Relaxed structures: P4/nmm PrOCl(001) on I4/mmm Pr2O2Te(101)

7 cells of PrOCl(001) on 4 of Pr2O2Te(101), with [120] along [13-1]; the film is strained by +0.5% and −4.8% in the plane and +2.7% along its normal. The learned potential PET-MAD placed the film on the substrate, for up to three pairs of terminations. DFT then relaxed up to 6 Å on each side of the interface, with the rest of the substrate held and the rest of the film rigid, and the same atoms of each slab alone.

The interface (42 Cl, 82 O, 82 Pr and 20 Te atoms), relaxed in r2SCAN+rVV10:
226
Lattice="-6.1176 6.7977 0 -10.196 -6.7977 0 0 0 53.76" pbc="T T F"
Pr -10.196 -6.388 6.71
Pr -12.235 0.41 6.71
Pr -8.157 0.41 6.71
Pr -4.078 0.41 6.71
O -8.157 -5.381 6.848
O -10.196 1.417 6.848
O -6.118 1.417 6.848
O -2.039 1.417 6.848
Te -14.274 -2.03 7.779
Te -10.195 -2.03 7.779
Te -6.117 -2.03 7.779
Te -8.156 4.768 7.779
O -10.195 -5.677 8.821
O -12.235 1.121 8.821
O -8.156 1.121 8.821
O -4.078 1.121 8.821
Pr -12.235 -4.5 9.083
Pr -8.157 -4.501 9.083
Pr -10.196 2.297 9.083
Pr -6.117 2.297 9.083
Pr -12.235 -0.617 10.46
Pr -8.157 -0.618 10.46
Pr -4.079 -0.617 10.46
Pr -6.118 6.18 10.46
O -14.274 0.57 10.765
O -10.196 0.57 10.765
O -6.117 0.57 10.765
O -2.039 0.57 10.765
Te -10.196 -3.127 11.76
Te -6.118 -3.127 11.76
Te -8.157 3.67 11.76
Te -4.078 3.67 11.76
O -12.235 -0.034 12.733
O -8.157 -0.034 12.733
O -4.078 -0.034 12.733
O -6.118 6.763 12.733
Pr -14.274 1.093 13.087
Pr -10.196 1.093 13.087
Pr -6.118 1.093 13.087
Pr -2.039 1.093 13.087
Pr -12.235 -1.773 14.324
Pr -8.157 -1.773 14.324
Pr -4.078 -1.773 14.324
Pr -6.118 5.025 14.324
O -14.274 -0.646 14.678
O -10.196 -0.646 14.678
O -6.118 -0.646 14.678
O -2.039 -0.646 14.678
Te -10.196 -4.351 15.651
Te -12.235 2.447 15.651
Te -8.157 2.447 15.651
Te -4.078 2.447 15.651
O -12.235 -1.258 16.624
O -8.157 -1.258 16.624
O -4.078 -1.258 16.624
O -6.118 5.54 16.624
Pr -14.274 -0.131 16.978
Pr -10.196 -0.131 16.978
Pr -6.118 -0.131 16.978
Pr -2.039 -0.131 16.978
Pr -12.235 -2.996 18.215
Pr -8.157 -2.996 18.215
Pr -10.196 3.801 18.215
Pr -6.118 3.801 18.215
O -14.274 -1.87 18.569
O -10.196 -1.869 18.569
O -6.118 -1.87 18.569
O -8.157 4.928 18.569
Te -10.196 -5.574 19.541
Te -12.235 1.224 19.541
Te -8.157 1.224 19.541
Te -4.078 1.223 19.541
O -12.238 -2.48 20.526
O -8.153 -2.479 20.528
O -4.079 -2.489 20.535
O -6.125 4.308 20.532
Pr -14.28 -1.304 20.826
Pr -10.197 -1.303 20.819
Pr -6.114 -1.301 20.823
Pr -2.041 -1.302 20.833
Pr -12.236 -4.179 22.232
Pr -8.153 -4.178 22.241
Pr -10.2 2.642 22.27
Pr -6.128 2.641 22.262
O -10.188 -3.042 22.42
O -6.119 -3.027 22.444
O -4.082 3.769 22.449
O -8.172 3.788 22.482
Te -10.214 -6.684 23.413
Te -4.104 0.137 23.443
Te -12.248 0.125 23.46
Te -8.182 0.152 23.497
O -12.224 -3.311 24.46
O -8.155 -3.307 24.505
Pr -14.263 -2.245 24.534
Pr -10.198 -2.238 24.503
Pr -6.131 -2.217 24.532
O -10.208 3.528 24.547
O -6.116 3.525 24.494
Pr -8.159 4.563 24.581
Cl -2.577 -0.574 27.393
Cl -7.657 2.548 27.427
Cl -3.851 3.499 27.447
Cl -10.238 -2.373 27.501
Cl -6.423 -1.447 27.468
Cl -15.139 0.444 27.452
Cl -11.405 1.503 27.475
Pr -11.524 -4.845 28.838
Pr -7.733 -3.887 28.85
Pr -5.138 1.014 28.834
Pr -12.715 -0.911 28.879
Pr -8.934 0.067 28.851
Pr -10.068 3.89 28.861
Pr -6.295 4.887 28.884
O -8.332 -1.909 30.049
O -9.644 -4.347 30.099
O -5.858 -3.371 30.126
O -12.114 -2.893 30.061
O -4.55 -0.931 30.051
O -10.807 -0.447 30.128
O -0.769 0.036 30.088
O -7.021 0.525 30.089
O -13.29 1.006 30.115
O -3.235 1.483 30.072
O -9.492 1.972 30.107
O -5.702 2.933 30.082
O -8.189 4.398 30.148
O -14.595 -1.426 30.152
Pr -10.219 -2.399 31.322
Pr -6.444 -1.424 31.317
Pr -2.667 -0.454 31.335
Pr -3.804 3.423 31.335
Pr -15.188 0.518 31.358
Pr -11.39 1.491 31.363
Pr -7.595 2.457 31.354
Cl -11.537 -4.825 32.695
Cl -7.75 -3.854 32.695
Cl -12.702 -0.94 32.695
Cl -8.915 0.031 32.695
Cl -5.128 1.002 32.695
Cl -10.081 3.915 32.695
Cl -6.293 4.886 32.695
Cl -10.224 -2.396 34.477
Cl -6.437 -1.425 34.477
Cl -2.65 -0.454 34.477
Cl -15.177 0.517 34.477
Cl -11.389 1.488 34.477
Cl -7.602 2.459 34.477
Cl -3.815 3.43 34.477
Pr -11.537 -4.824 35.835
Pr -7.75 -3.852 35.835
Pr -12.703 -0.939 35.835
Pr -8.916 0.032 35.835
Pr -5.128 1.003 35.835
Pr -10.081 3.916 35.835
Pr -6.294 4.887 35.835
O -9.644 -4.338 37.092
O -5.857 -3.367 37.092
O -12.12 -2.882 37.064
O -8.333 -1.911 37.064
O -14.596 -1.424 37.092
O -4.546 -0.94 37.064
O -10.809 -0.453 37.092
O -0.759 0.032 37.064
O -7.022 0.518 37.092
O -13.285 1.003 37.064
O -3.235 1.489 37.092
O -9.498 1.974 37.064
O -5.711 2.945 37.064
O -8.187 4.402 37.092
Pr -10.226 -2.395 38.32
Pr -6.439 -1.424 38.32
Pr -2.652 -0.453 38.32
Pr -15.179 0.518 38.32
Pr -11.392 1.489 38.32
Pr -7.605 2.46 38.32
Pr -3.817 3.431 38.32
Cl -11.537 -4.825 39.68
Cl -7.75 -3.854 39.68
Cl -12.702 -0.94 39.68
Cl -8.915 0.031 39.68
Cl -5.128 1.002 39.68
Cl -10.081 3.915 39.68
Cl -6.293 4.886 39.68
Cl -10.224 -2.396 41.461
Cl -6.437 -1.425 41.461
Cl -2.65 -0.454 41.461
Cl -15.177 0.517 41.461
Cl -11.389 1.488 41.461
Cl -7.602 2.459 41.461
Cl -3.815 3.43 41.461
Pr -11.537 -4.822 42.86
Pr -7.75 -3.851 42.86
Pr -12.703 -0.937 42.86
Pr -8.916 0.034 42.86
Pr -5.128 1.005 42.86
Pr -10.081 3.918 42.86
Pr -6.294 4.889 42.86
O -9.639 -4.337 44.135
O -5.852 -3.366 44.135
O -12.115 -2.881 44.11
O -8.328 -1.91 44.11
O -14.591 -1.424 44.135
O -4.541 -0.939 44.11
O -10.804 -0.453 44.135
O -0.754 0.032 44.11
O -7.017 0.518 44.135
O -13.28 1.003 44.11
O -3.23 1.49 44.135
O -9.493 1.974 44.11
O -5.706 2.946 44.11
O -8.182 4.403 44.135
Pr -10.221 -2.396 45.389
Pr -6.434 -1.425 45.389
Pr -2.647 -0.454 45.389
Pr -15.174 0.517 45.389
Pr -11.387 1.488 45.389
Pr -7.6 2.459 45.389
Pr -3.813 3.431 45.389
Cl -11.536 -4.823 46.844
Cl -7.749 -3.852 46.844
Cl -12.701 -0.939 46.844
Cl -8.914 0.032 46.844
Cl -5.127 1.003 46.844
Cl -10.079 3.916 46.844
Cl -6.292 4.888 46.844

The strained slab of P4/nmm PrOCl(001) alone (42 Cl, 42 O and 42 Pr atoms), relaxed in r2SCAN+rVV10:
126
Lattice="-6.1176 6.7977 0 -10.196 -6.7977 0 0 0 33.6" pbc="T T F"
Cl -10.23 -2.401 7.134
Cl -6.443 -1.429 7.134
Cl -2.656 -0.458 7.134
Cl -15.183 0.513 7.134
Cl -11.395 1.484 7.134
Cl -7.609 2.455 7.134
Cl -3.821 3.426 7.134
Pr -11.542 -4.828 8.574
Pr -7.755 -3.857 8.574
Pr -12.707 -0.943 8.574
Pr -8.92 0.028 8.574
Pr -5.133 0.999 8.574
Pr -10.085 3.912 8.574
Pr -6.298 4.883 8.574
O -9.648 -4.342 9.835
O -5.861 -3.371 9.834
O -12.124 -2.886 9.796
O -8.337 -1.915 9.796
O -14.6 -1.429 9.835
O -4.55 -0.943 9.796
O -10.813 -0.458 9.835
O -0.763 0.028 9.796
O -7.026 0.513 9.835
O -13.289 0.999 9.796
O -3.239 1.484 9.835
O -9.502 1.97 9.796
O -5.715 2.941 9.796
O -8.191 4.398 9.835
Pr -10.231 -2.4 11.057
Pr -6.444 -1.429 11.056
Pr -2.656 -0.458 11.056
Pr -15.183 0.513 11.057
Pr -11.396 1.484 11.056
Pr -7.609 2.455 11.056
Pr -3.822 3.426 11.056
Cl -11.542 -4.828 12.419
Cl -7.755 -3.857 12.419
Cl -12.707 -0.943 12.419
Cl -8.92 0.028 12.419
Cl -5.133 0.999 12.419
Cl -10.085 3.912 12.419
Cl -6.298 4.883 12.419
Cl -10.229 -2.399 14.2
Cl -6.442 -1.428 14.2
Cl -2.655 -0.457 14.2
Cl -15.181 0.514 14.2
Cl -11.394 1.485 14.2
Cl -7.607 2.456 14.2
Cl -3.82 3.427 14.2
Pr -11.542 -4.827 15.558
Pr -7.755 -3.856 15.558
Pr -12.707 -0.942 15.558
Pr -8.92 0.029 15.558
Pr -5.133 1 15.558
Pr -10.085 3.913 15.558
Pr -6.298 4.884 15.558
O -9.649 -4.341 16.816
O -5.861 -3.37 16.816
O -12.125 -2.885 16.788
O -8.338 -1.914 16.788
O -14.601 -1.428 16.816
O -4.551 -0.943 16.788
O -10.814 -0.457 16.816
O -0.764 0.028 16.788
O -7.027 0.515 16.816
O -13.29 0.999 16.788
O -3.24 1.486 16.816
O -9.503 1.97 16.788
O -5.716 2.942 16.788
O -8.192 4.399 16.816
Pr -10.231 -2.399 18.044
Pr -6.444 -1.428 18.044
Pr -2.657 -0.456 18.044
Pr -15.183 0.515 18.044
Pr -11.396 1.486 18.044
Pr -7.609 2.457 18.044
Pr -3.822 3.428 18.044
Cl -11.542 -4.828 19.404
Cl -7.755 -3.857 19.404
Cl -12.707 -0.943 19.404
Cl -8.92 0.028 19.404
Cl -5.133 0.999 19.404
Cl -10.085 3.912 19.404
Cl -6.298 4.883 19.404
Cl -10.229 -2.399 21.185
Cl -6.442 -1.428 21.185
Cl -2.655 -0.457 21.185
Cl -15.181 0.514 21.185
Cl -11.394 1.485 21.185
Cl -7.607 2.456 21.185
Cl -3.82 3.427 21.185
Pr -11.542 -4.825 22.584
Pr -7.755 -3.854 22.584
Pr -12.707 -0.941 22.584
Pr -8.92 0.03 22.584
Pr -5.133 1.002 22.584
Pr -10.085 3.915 22.584
Pr -6.298 4.886 22.584
O -12.12 -2.884 23.834
O -8.332 -1.913 23.834
O -4.545 -0.942 23.834
O -0.758 0.029 23.834
O -13.285 1 23.834
O -9.498 1.971 23.834
O -5.711 2.942 23.834
O -9.643 -4.34 23.858
O -5.856 -3.369 23.858
O -14.596 -1.427 23.858
O -10.809 -0.456 23.858
O -7.022 0.515 23.858
O -3.235 1.486 23.858
O -8.187 4.4 23.858
Pr -10.226 -2.399 25.112
Pr -6.439 -1.428 25.112
Pr -2.652 -0.457 25.112
Pr -15.178 0.514 25.112
Pr -11.391 1.485 25.112
Pr -7.604 2.456 25.112
Pr -3.817 3.427 25.112
Cl -11.54 -4.827 26.568
Cl -7.753 -3.856 26.568
Cl -12.706 -0.942 26.568
Cl -8.918 0.029 26.568
Cl -5.131 1 26.568
Cl -10.084 3.913 26.568
Cl -6.297 4.884 26.568
